Relaxed surfaces of Sc13Ge16 (Cmmm)

Miller indices refer to the conventional cell with roughly a = 3.8 Å, b = 148.6 Å, c = 4.0 Å. A slab's termination, or an adsorbate's site, needn't be the most stable one. Unless it was free, the lattice is the bulk crystal's, which may come from another functional.

A (010) slab (32 Ge and 26 Sc atoms), relaxed in r2SCAN:
58
Lattice="3.7755 0 0 0 3.9974 0 0 0 86.5745" pbc="T T F"
Ge 0 1.999 7.419
Ge 0 0 9.224
Ge 1.888 1.999 9.278
Sc 1.888 0 11.461
Ge 0 1.999 12.184
Ge 1.888 1.999 13.904
Sc 0 0 14.384
Sc 1.888 1.999 16.685
Ge 0 0 17.143
Ge 1.888 0 18.96
Sc 0 1.999 19.438
Sc 1.888 0 21.725
Ge 0 1.999 22.198
Ge 1.888 1.999 24.009
Sc 0 0 24.483
Sc 1.888 1.999 26.771
Ge 0 0 27.244
Ge 1.888 0 29.055
Sc 0 1.999 29.528
Sc 1.888 0 31.817
Ge 0 1.999 32.291
Ge 1.888 1.999 34.1
Sc 0 0 34.574
Sc 1.888 1.999 36.863
Ge 0 0 37.336
Ge 1.888 0 39.146
Sc 0 1.999 39.62
Sc 1.888 0 41.909
Ge 0 1.999 42.382
Ge 1.888 1.999 44.192
Sc 0 0 44.666
Sc 1.888 1.999 46.955
Ge 0 0 47.428
Ge 1.888 0 49.238
Sc 0 1.999 49.712
Sc 1.888 0 52.001
Ge 0 1.999 52.474
Ge 1.888 1.999 54.284
Sc 0 0 54.758
Sc 1.888 1.999 57.047
Ge 0 0 57.52
Ge 1.888 0 59.33
Sc 0 1.999 59.803
Sc 1.888 0 62.092
Ge 0 1.999 62.565
Ge 1.888 1.999 64.377
Sc 0 0 64.849
Sc 1.888 1.999 67.136
Ge 0 0 67.614
Ge 1.888 0 69.431
Sc 0 1.999 69.89
Sc 1.888 0 72.191
Ge 0 1.999 72.671
Ge 1.888 1.999 74.391
Sc 0 0 75.114
Ge 0 1.999 77.296
Ge 1.888 0 77.351
Ge 1.888 1.999 79.155

A (151) slab (128 Ge and 104 Sc atoms), relaxed in r2SCAN with the first 88 atoms held:
232
Lattice="5.4985 0 0 0.9826 75.3766 0 0 0 25.6923" pbc="T T F"
Sc 4.202 5.587 10.86
Ge 1.453 6.277 10.923
Sc 2.749 20.932 10.884
Ge 5.498 21.402 10.927
Sc 1.296 36.129 10.896
Ge 4.045 36.599 10.939
Sc 5.342 51.326 10.907
Ge 2.592 51.796 10.95
Sc 3.889 66.528 10.918
Ge 1.139 67.006 10.962
Ge 1.139 71.599 11.382
Ge 3.889 71.642 11.386
Ge 4.202 13.03 11.54
Sc 1.453 13.505 11.584
Ge 2.749 28.229 11.552
Sc 5.498 28.699 11.594
Ge 1.296 43.427 11.563
Sc 4.045 43.897 11.606
Ge 5.342 58.624 11.574
Sc 2.592 59.093 11.617
Sc 4.202 15.783 11.792
Ge 1.453 16.252 11.835
Sc 2.749 30.98 11.803
Ge 5.498 31.45 11.846
Sc 1.296 46.178 11.814
Sc 5.342 61.372 11.825
Ge 4.045 46.648 11.857
Ge 2.592 61.847 11.868
Ge 2.906 3.235 12.023
Ge 0.157 3.278 12.027
Ge 0.157 7.87 12.447
Sc 2.906 8.349 12.49
Ge 4.202 23.081 12.459
Sc 1.453 23.55 12.502
Ge 2.749 38.278 12.47
Sc 5.498 38.747 12.513
Ge 1.296 53.474 12.481
Sc 4.045 53.945 12.524
Ge 5.342 68.599 12.486
Sc 2.592 69.29 12.549
Sc 0.157 10.638 12.7
Ge 2.906 11.096 12.742
Sc 4.202 25.831 12.71
Sc 2.749 41.029 12.722
Sc 1.296 56.225 12.733
Ge 1.453 26.301 12.753
Ge 5.498 41.498 12.765
Ge 4.045 56.695 12.776
Ge 5.342 73.314 12.917
Ge 4.359 1.313 13.225
Ge 5.655 17.932 13.366
Sc 2.906 18.402 13.409
Ge 4.202 33.129 13.378
Sc 1.453 33.598 13.42
Ge 2.749 48.326 13.389
Sc 5.498 48.796 13.432
Ge 1.296 63.531 13.401
Sc 4.045 63.989 13.442
Sc 1.61 5.337 13.593
Sc 5.655 20.682 13.618
Sc 4.202 35.88 13.629
Sc 2.749 51.076 13.64
Ge 4.359 6.027 13.656
Ge 2.906 21.152 13.661
Ge 1.453 36.349 13.672
Ge 5.498 51.546 13.683
Sc 1.296 66.278 13.652
Ge 4.045 66.757 13.695
Ge 4.045 71.349 14.115
Ge 1.296 71.392 14.119
Ge 1.61 12.78 14.274
Sc 4.359 13.255 14.317
Ge 5.655 27.979 14.285
Sc 2.906 28.449 14.328
Ge 4.202 43.177 14.296
Sc 1.453 43.647 14.339
Ge 2.749 58.375 14.307
Sc 5.498 58.844 14.35
Sc 1.61 15.533 14.525
Sc 5.655 30.73 14.536
Sc 4.202 45.928 14.548
Ge 4.359 16.003 14.568
Ge 2.906 31.2 14.579
Ge 1.453 46.398 14.59
Sc 2.749 61.122 14.558
Ge 5.498 61.597 14.602
Ge 0.314 2.985 14.756
Ge 3.063 3.028 14.76
Ge 5.451 18.318 7.836
Ge 3.995 33.515 7.848
Ge 2.542 48.713 7.859
Ge 1.119 63.922 7.885
Ge 4.224 1.754 8.016
Ge 4.163 6.612 8.128
Sc 2.623 18.944 8.108
Ge 2.696 21.745 8.144
Sc 1.167 34.141 8.119
Sc 5.213 49.338 8.13
Sc 3.795 64.531 8.13
Ge 1.242 36.942 8.156
Ge 5.288 52.139 8.167
Ge 3.828 67.307 8.186
Sc 5.368 21.073 8.266
Sc 3.914 36.271 8.277
Sc 2.462 51.468 8.288
Sc 0.991 66.688 8.294
Sc 1.416 5.795 8.351
Ge 1.408 13.189 8.739
Ge 5.444 28.387 8.752
Ge 3.991 43.584 8.763
Ge 2.544 58.781 8.774
Sc 4.1 13.757 8.949
Ge 3.992 16.544 8.866
Ge 2.536 31.741 8.878
Ge 1.083 46.938 8.889
Ge 5.144 62.137 8.909
Sc 2.636 28.954 8.958
Sc 1.183 44.151 8.969
Sc 5.237 59.348 8.98
Ge 3.758 72.849 9.004
Sc 1.232 15.994 9.111
Sc 5.274 31.19 9.124
Sc 3.821 46.388 9.135
Sc 2.381 61.582 9.145
Ge 0.166 3.388 9.309
Ge 2.783 3.4 9.292
Ge 5.146 74.954 9.396
Ge 2.73 8.114 9.51
Ge 1.238 23.313 9.488
Ge 5.283 38.51 9.499
Ge 3.831 53.707 9.51
Ge 2.382 68.84 9.574
Sc 5.466 8.556 9.773
Ge 5.468 11.386 9.781
Sc 3.983 23.768 9.797
Ge 3.992 26.586 9.786
Sc 2.529 38.966 9.808
Ge 2.539 41.783 9.797
Sc 1.077 54.163 9.819
Ge 1.09 56.98 9.809
Sc 5.116 69.503 9.93
Sc 2.712 10.916 10.003
Sc 1.237 26.1 10.014
Sc 5.282 41.297 10.025
Sc 3.833 56.494 10.036
Ge 1.596 73.573 9.975
Ge 1.512 1.566 10.642
Ge 2.758 18.161 10.685
Sc 5.485 18.66 10.674
Ge 1.304 33.358 10.696
Sc 4.031 33.856 10.686
Ge 5.35 48.555 10.707
Sc 2.578 49.053 10.697
Ge 3.911 63.756 10.719
Sc 1.128 64.235 10.717
Ge 3.533 74.57 11.307
Ge 3.027 7.594 15.135
Ge 1.603 22.819 15.142
Sc 0.304 8.112 15.223
Sc 4.373 23.325 15.234
Ge 5.649 38.016 15.154
Sc 2.921 38.523 15.245
Ge 4.196 53.214 15.165
Ge 2.688 68.338 15.155
Sc 5.473 68.995 15.18
Sc 1.467 53.722 15.256
Sc 3.061 10.374 15.426
Ge 0.283 10.868 15.42
Sc 1.625 25.572 15.441
Ge 4.35 26.082 15.436
Ge 2.897 41.279 15.447
Sc 5.671 40.769 15.452
Sc 4.216 55.967 15.464
Ge 1.442 56.478 15.459
Ge 2.669 73.089 15.566
Sc 0.365 18.135 16.105
Sc 4.418 33.331 16.115
Sc 2.965 48.529 16.127
Sc 1.493 63.728 16.138
Ge 1.642 1.157 16.152
Sc 4.503 5.254 16.268
Ge 3.108 17.65 16.33
Sc 3.127 20.468 16.317
Ge 1.663 32.846 16.344
Sc 1.676 35.665 16.328
Sc 5.721 50.864 16.34
Ge 5.708 48.044 16.355
Ge 4.235 63.264 16.372
Sc 4.231 66.107 16.367
Ge 0.373 20.924 16.624
Ge 4.421 36.121 16.635
Ge 2.967 51.32 16.646
Ge 1.472 66.538 16.629
Ge 1.747 5.695 16.733
Ge 1.292 71.161 16.846
Ge 4.133 71.235 16.761
Sc 1.808 13.051 16.995
Sc 0.381 28.243 17.007
Sc 4.427 43.44 17.018
Sc 2.969 58.642 17.031
Ge 4.539 12.497 17.238
Sc 4.456 15.283 17.163
Sc 3.019 30.478 17.173
Sc 1.566 45.676 17.184
Sc 5.601 60.883 17.193
Ge 3.118 27.692 17.253
Ge 1.666 42.89 17.264
Ge 5.707 58.092 17.277
Ge 0.305 3.013 17.373
Ge 3.037 3.042 17.372
Ge 1.651 15.852 17.368
Ge 5.71 31.046 17.379
Ge 4.257 46.243 17.39
Ge 2.795 61.45 17.402
Sc 3.153 7.956 17.839
Sc 1.74 23.164 17.82
Sc 5.787 38.361 17.831
Sc 4.333 53.562 17.842
Sc 2.803 68.878 17.752
Ge 5.56 68.162 17.946
Ge 0.316 7.346 17.975
Sc 0.385 10.104 18.012
Ge 4.412 22.493 17.961
Sc 4.488 25.29 18.011
Ge 2.961 37.69 17.972
Sc 3.035 40.487 18.022
Ge 1.506 52.889 17.984
Sc 1.579 55.687 18.033
Ge 3.064 10.719 18.258
Ge 1.659 25.914 18.277
Ge 5.705 41.112 18.288
Ge 4.249 56.313 18.3

A (151) slab (128 Ge and 104 Sc atoms), relaxed in r2SCAN with the first 78 atoms held:
232
Lattice="5.4985 0 0 0.9826 75.3766 0 0 0 25.525" pbc="T T F"
Ge 3.105 72.848 11.073
Ge 5.854 72.891 11.077
Ge 0.669 14.279 11.232
Ge 4.714 29.479 11.243
Sc 3.418 14.754 11.275
Sc 1.965 29.949 11.286
Ge 3.261 44.676 11.254
Sc 6.011 45.146 11.297
Ge 1.808 59.874 11.265
Sc 4.558 60.343 11.308
Sc 0.669 17.033 11.483
Ge 3.418 17.502 11.526
Sc 4.714 32.23 11.494
Ge 1.965 32.699 11.537
Sc 3.261 47.427 11.506
Ge 6.011 47.897 11.549
Sc 1.808 62.622 11.517
Ge 4.558 63.096 11.56
Ge 2.122 4.527 11.718
Ge 4.871 4.484 11.714
Ge 2.122 9.12 12.138
Sc 4.871 9.599 12.182
Ge 0.669 24.33 12.15
Sc 3.418 24.8 12.193
Ge 4.714 39.527 12.162
Sc 1.965 39.997 12.205
Ge 3.261 54.724 12.173
Sc 6.011 55.194 12.216
Ge 1.808 69.849 12.177
Sc 4.558 70.539 12.24
Sc 2.122 11.887 12.391
Ge 4.871 12.345 12.433
Sc 0.669 27.08 12.402
Ge 3.418 27.551 12.445
Sc 4.714 42.278 12.413
Sc 3.261 57.475 12.424
Ge 1.965 42.748 12.456
Ge 6.011 57.944 12.467
Ge 1.808 74.564 12.608
Ge 0.826 2.562 12.917
Ge 2.122 19.182 13.058
Sc 4.871 19.651 13.101
Ge 0.669 34.378 13.069
Sc 3.418 34.848 13.112
Ge 4.714 49.575 13.08
Sc 1.965 50.045 13.123
Ge 3.261 64.78 13.092
Sc 6.011 65.239 13.134
Sc 3.575 6.587 13.285
Ge 0.826 7.277 13.348
Sc 2.122 21.932 13.309
Sc 0.669 37.129 13.32
Sc 4.714 52.326 13.332
Sc 3.261 67.527 13.343
Ge 4.871 22.402 13.352
Ge 3.418 37.599 13.363
Ge 1.965 52.796 13.375
Ge 6.011 68.006 13.387
Ge 3.261 72.641 13.811
Ge 6.011 72.598 13.807
Ge 3.575 14.03 13.965
Sc 0.826 14.504 14.008
Ge 2.122 29.229 13.976
Sc 4.871 29.699 14.019
Ge 0.669 44.426 13.988
Sc 3.418 44.896 14.03
Ge 4.714 59.624 13.999
Sc 1.965 60.093 14.042
Sc 3.575 16.783 14.217
Sc 2.122 31.98 14.228
Sc 0.669 47.177 14.239
Sc 4.714 62.372 14.25
Ge 0.826 17.252 14.26
Ge 4.871 32.45 14.271
Ge 3.418 47.647 14.282
Ge 1.965 62.846 14.293
Ge 2.279 4.234 14.448
Ge 5.028 4.277 14.452
Ge 1.919 19.567 7.533
Ge 0.463 34.765 7.545
Ge 4.509 49.96 7.556
Ge 3.102 65.115 7.566
Ge 0.595 7.849 7.842
Sc 4.589 20.191 7.801
Ge 4.662 22.989 7.849
Sc 3.133 35.389 7.811
Sc 1.681 50.583 7.822
Sc 5.781 65.725 7.816
Ge 5.851 68.472 7.845
Ge 3.207 38.186 7.861
Ge 1.755 53.379 7.871
Sc 1.835 22.318 7.991
Sc 5.879 37.515 8.002
Sc 4.428 52.709 8.013
Sc 3.002 67.866 7.998
Sc 3.314 7.076 8.096
Ge 0.473 2.781 8.256
Ge 3.372 14.434 8.431
Ge 1.911 29.634 8.443
Ge 5.957 44.83 8.454
Ge 4.514 60.009 8.465
Ge 5.172 72.373 8.494
Ge 2.867 73.439 8.52
Sc 0.567 15.003 8.639
Ge 0.46 17.788 8.555
Sc 4.602 30.201 8.649
Ge 4.502 32.987 8.569
Ge 3.049 48.182 8.581
Ge 1.623 63.351 8.599
Sc 3.149 45.397 8.66
Sc 1.709 60.575 8.667
Ge 4.756 4.835 8.82
Sc 3.198 17.24 8.803
Sc 1.741 32.437 8.816
Sc 5.786 47.633 8.827
Sc 4.356 62.805 8.839
Ge 2.158 4.526 9.105
Ge 4.677 9.367 9.218
Ge 3.201 24.558 9.187
Ge 1.747 39.755 9.198
Ge 5.794 54.948 9.209
Ge 4.422 69.964 9.222
Sc 1.92 9.8 9.488
Ge 1.933 12.631 9.477
Sc 0.447 25.014 9.494
Ge 0.46 27.833 9.478
Sc 4.491 40.211 9.505
Ge 4.505 43.03 9.49
Sc 3.041 55.404 9.515
Ge 3.058 58.217 9.507
Sc 1.699 70.764 9.504
Sc 4.676 12.161 9.693
Sc 3.203 27.349 9.706
Sc 1.75 42.545 9.718
Sc 5.801 57.735 9.732
Ge 4.539 74.796 9.909
Ge 3.845 2.67 10.175
Ge 4.725 19.4 10.376
Sc 1.951 19.911 10.37
Ge 3.27 34.598 10.387
Sc 0.496 35.108 10.382
Ge 1.818 49.794 10.398
Sc 4.542 50.304 10.393
Ge 5.887 64.995 10.414
Sc 3.11 65.464 10.401
Sc 0.705 6.807 10.589
Sc 4.701 22.156 10.576
Sc 3.248 37.354 10.587
Sc 1.795 52.549 10.599
Sc 5.871 67.763 10.598
Ge 3.458 7.55 10.706
Ge 1.972 22.663 10.669
Ge 0.519 37.861 10.68
Ge 4.565 53.056 10.691
Ge 3.126 68.214 10.712
Ge 5.007 8.911 14.813
Ge 3.568 24.069 14.834
Ge 2.115 39.265 14.845
Ge 4.674 69.576 14.819
Sc 2.262 9.363 14.927
Sc 0.839 24.577 14.926
Sc 4.885 39.772 14.938
Ge 6.161 54.462 14.856
Sc 3.432 54.97 14.949
Sc 1.93 70.319 14.936
Sc 5.023 11.661 15.124
Ge 2.245 12.13 15.111
Sc 3.591 26.822 15.132
Ge 0.817 27.332 15.127
Sc 2.138 42.018 15.143
Ge 4.862 42.528 15.138
Ge 3.408 57.726 15.149
Sc 6.182 57.215 15.155
Ge 4.287 74.456 15.35
Ge 3.594 2.33 15.616
Sc 2.332 19.391 15.793
Sc 0.885 34.58 15.807
Sc 4.93 49.777 15.819
Sc 3.457 64.965 15.832
Sc 0.935 6.362 16.021
Ge 5.075 18.908 16.018
Sc 5.092 21.722 16.01
Ge 3.628 34.096 16.035
Sc 3.641 36.914 16.02
Ge 2.175 49.293 16.047
Sc 2.187 52.112 16.031
Ge 6.2 64.495 16.048
Sc 6.212 67.325 16.036
Ge 3.711 7.161 16.303
Ge 2.338 22.178 16.316
Ge 0.887 37.37 16.327
Ge 4.932 52.567 16.338
Ge 3.456 67.759 16.307
Ge 5.975 72.6 16.42
Sc 3.776 14.321 16.686
Sc 2.346 29.493 16.698
Sc 0.894 44.689 16.709
Sc 4.934 59.886 16.722
Ge 3.377 72.291 16.705
Ge 1.012 13.775 16.926
Sc 0.925 16.55 16.858
Ge 5.083 28.943 16.944
Sc 4.984 31.729 16.865
Sc 3.531 46.925 16.876
Sc 2.067 62.123 16.886
Ge 5.266 3.687 17.005
Ge 2.961 4.753 17.031
Ge 3.631 44.139 16.956
Ge 2.174 59.337 16.97
Ge 3.619 17.117 17.06
Ge 2.176 32.295 17.071
Ge 0.723 47.492 17.082
Ge 4.761 62.691 17.094
Ge 2.161 74.345 17.269
Sc 4.819 70.05 17.429
Sc 5.13 9.26 17.527
Sc 3.705 24.416 17.512
Sc 2.253 39.61 17.523
Sc 0.799 54.808 17.534
Ge 2.282 8.654 17.68
Sc 2.352 11.401 17.709
Ge 0.879 23.746 17.654
Sc 0.954 26.542 17.703
Ge 4.926 38.94 17.664
Sc 4.999 41.737 17.714
Ge 3.471 54.137 17.676
Sc 3.543 56.934 17.724
Ge 2.039 69.277 17.683
Ge 5.031 12.011 17.958
Ge 3.624 27.166 17.969
Ge 2.171 42.361 17.98
Ge 6.214 57.559 17.992

A (171) slab (128 Ge and 104 Sc atoms), relaxed in r2SCAN with the first 118 atoms held:
232
Lattice="5.4985 0 0 -1.9234 75.6758 0 0 0 28.8074" pbc="T T F"
Sc 1.139 24.104 11.674
Ge 0.826 67.588 11.705
Sc 0.983 46.742 11.804
Ge 3.732 47.21 11.864
Sc 3.889 26.376 11.965
Ge 1.139 26.844 12.025
Ge -0.47 59.189 12.014
Sc 1.296 5.864 12.107
Sc 2.279 59.656 12.073
Ge 4.045 6.551 12.195
Ge 2.436 38.823 12.174
Sc -0.314 39.291 12.234
Ge -0.157 18.459 12.335
Ge 0.826 72.162 12.29
Ge 3.575 72.205 12.296
Sc 2.592 18.926 12.395
Sc -0.47 61.926 12.364
Ge 2.279 62.399 12.424
Sc 2.436 41.563 12.525
Ge -0.314 42.031 12.585
Sc -0.157 21.198 12.686
Ge 2.592 21.666 12.746
Ge 0.983 54.01 12.734
Sc 3.732 54.478 12.794
Ge 3.889 33.645 12.895
Sc 1.139 34.112 12.955
Ge 1.296 13.277 13.056
Sc 4.045 13.75 13.116
Sc 0.983 56.749 13.085
Ge 3.732 57.217 13.145
Ge 0 3.471 13.184
Ge 2.749 3.514 13.19
Sc 3.889 36.385 13.246
Ge 1.139 36.853 13.306
Ge -0.47 69.125 13.285
Sc 1.296 16.02 13.407
Sc 2.279 69.812 13.373
Ge 4.045 16.487 13.466
Ge 2.436 48.831 13.455
Sc -0.314 49.3 13.515
Ge -0.157 28.466 13.616
Sc 2.592 28.934 13.676
Ge 2.749 8.088 13.775
Sc 0 8.565 13.836
Sc 2.436 51.571 13.806
Ge -0.314 52.039 13.866
Ge -0.47 73.821 13.886
Sc -0.157 31.206 13.967
Ge 2.592 31.674 14.027
Ge 0.983 64.026 14.016
Sc 2.749 10.845 14.128
Sc 3.732 64.483 14.075
Ge 0 11.301 14.186
Ge 3.889 43.653 14.176
Sc 1.139 44.121 14.236
Ge 1.453 1.507 14.316
Ge 1.296 23.288 14.337
Sc 4.045 23.756 14.397
Sc 0.983 66.762 14.366
Ge 3.732 67.239 14.427
Sc 3.889 46.393 14.527
Ge 1.139 46.861 14.587
Sc 1.296 26.028 14.687
Ge 4.045 26.496 14.747
Ge 2.436 58.841 14.736
Sc 4.202 5.515 14.829
Sc -0.314 59.308 14.796
Ge 1.453 6.203 14.917
Ge -0.157 38.475 14.897
Sc 2.592 38.943 14.957
Ge -1.767 71.813 15.013
Ge 0.983 71.856 15.018
Ge 2.749 18.11 15.058
Sc 0 18.578 15.118
Sc 2.436 61.577 15.086
Ge -0.314 62.05 15.147
Sc -0.157 41.215 15.248
Ge 2.592 41.683 15.307
Sc 2.749 20.849 15.408
Ge 0 21.318 15.468
Ge 3.889 53.661 15.457
Sc 1.139 54.13 15.517
Ge 1.296 33.296 15.618
Sc 4.045 33.764 15.678
Ge 4.202 12.929 15.778
Sc 1.453 13.401 15.839
Sc 3.889 56.401 15.807
Ge 2.906 3.123 15.907
Ge 0.157 3.165 15.912
Ge 1.139 56.869 15.867
Sc 1.296 36.036 15.968
Ge 4.045 36.504 16.028
Ge 2.436 68.776 16.008
Sc 4.202 15.671 16.129
Sc -0.314 69.464 16.096
Ge 1.453 16.138 16.189
Ge -0.157 48.483 16.178
Sc 2.592 48.951 16.238
Ge 2.749 28.118 16.339
Sc 0 28.586 16.398
Ge 0.157 7.74 16.498
Sc -0.157 51.223 16.528
Sc 2.906 8.217 16.559
Ge 2.592 51.691 16.588
Ge 2.436 73.472 16.609
Sc 2.749 30.858 16.689
Ge 0 31.326 16.749
Ge -1.61 63.678 16.739
Sc 1.139 64.134 16.797
Sc 0.157 10.496 16.85
Ge 2.906 10.953 16.909
Ge 1.296 43.305 16.899
Ge 4.359 1.158 17.039
Sc 4.045 43.773 16.958
Ge 4.202 22.94 17.059
Sc 1.453 23.408 17.119
Sc -1.61 66.414 17.089
Ge 1.139 66.891 17.15
Ge 3.677 34.243 7.392
Sc 0.85 34.854 7.676
Ge 0.932 37.643 7.829
Sc 3.604 36.979 7.95
Ge -0.366 29.057 8.096
Ge 2.217 32.418 8.342
Sc 2.325 29.61 8.36
Sc -0.541 31.85 8.561
Ge 1.094 23.878 8.833
Sc 3.783 24.43 9.084
Ge 3.685 27.221 9.063
Ge -0.525 39.165 9.213
Sc 0.923 26.674 9.288
Ge 2.55 18.7 9.544
Sc 2.211 39.654 9.565
Sc -0.259 19.251 9.772
Ge -0.358 22.043 9.785
Ge 2.385 42.468 9.809
Sc -0.423 41.869 9.898
Ge 3.699 54.266 9.939
Sc 2.378 21.497 10.011
Ge 0.987 33.954 10.218
Sc 3.715 34.474 10.232
Sc 0.878 54.891 10.213
Ge 4.015 13.519 10.264
Ge 0.94 57.706 10.409
Sc 1.206 14.07 10.493
Ge 1.098 16.865 10.5
Sc 0.963 36.71 10.524
Sc 3.633 57.011 10.481
Ge 2.212 69.263 10.466
Ge 3.737 37.212 10.638
Sc 3.834 16.32 10.729
Ge -0.356 49.055 10.681
Sc -0.538 70.044 10.838
Ge 2.449 28.798 10.936
Sc -0.319 29.287 10.929
Sc 2.354 49.634 10.888
Ge 2.242 52.437 10.894
Ge -0.03 8.316 11.007
Sc -0.518 51.869 11.132
Sc 2.662 8.873 11.201
Ge 2.579 11.674 11.217
Sc 2.429 31.558 11.217
Ge 0.937 44.009 11.192
Ge 3.717 64.242 11.242
Ge -0.325 32.017 11.293
Sc -0.179 11.144 11.449
Sc 0.925 64.795 11.445
Sc 3.679 44.417 11.546
Ge 3.908 23.619 11.659
Sc 3.555 67.039 11.706
Ge 4.071 1.683 12.049
Ge 2.174 74.413 12.901
Sc 1.308 46.03 17.25
Sc 4.122 25.715 17.312
Ge 4.036 46.537 17.26
Ge -0.163 58.476 17.406
Ge 1.336 26.266 17.523
Sc 2.606 58.973 17.519
Sc 1.581 5.18 17.584
Ge 4.307 5.904 17.619
Ge 2.633 37.987 17.639
Sc -0.077 38.598 17.583
Ge -1.697 71.419 17.746
Ge 1.109 71.468 17.729
Sc 2.956 18.293 17.787
Sc -0.142 61.21 17.805
Ge 2.584 61.721 17.817
Sc 2.801 40.825 17.906
Ge 0.193 17.753 18.028
Sc 0.077 20.537 18.037
Ge 2.787 21.11 18.246
Sc 4.106 53.758 18.2
Ge 0.04 41.309 18.277
Ge 1.35 53.263 18.414
Sc 4.418 13.129 18.506
Sc 1.362 56.078 18.496
Ge 2.975 2.787 18.614
Ge 0.149 2.868 18.635
Ge 1.653 12.584 18.725
Sc 1.552 15.369 18.758
Ge -1.391 56.523 18.815
Sc 2.622 69.083 18.814
Sc 0.066 48.635 18.913
Ge -0.178 68.274 18.886
Ge 4.241 15.918 18.98
Ge 2.803 48.071 19.136
Sc 2.707 50.863 19.149
Ge -0.329 73.191 19.08
Sc 0.349 8.026 19.211
Ge 3.142 7.406 19.402
Ge -0.1 51.425 19.382
Sc 2.999 10.214 19.481
Sc -1.408 63.792 19.475
Ge 1.505 0.87 19.57
Sc 1.414 43.499 19.564
Ge 0.188 10.768 19.707
Ge 4.085 42.836 19.66
Ge 1.336 63.247 19.682
Sc 1.266 66.02 19.734
Sc 4.169 45.633 19.801
Ge -1.558 66.532 19.996
Ge 1.343 46.249 20.091
Sc -0.027 58.709 20.097
Ge 0.553 70.472 20.134
Sc 4.484 4.865 20.159
Ge 2.648 58.037 20.215
Sc 2.713 60.823 20.361
Ge -1.73 71.509 20.4
Ge 1.516 5.961 20.548
Ge -0.112 61.437 20.653
Ge 2.202 3.639 21.128
Ge 0.107 2.282 21.205
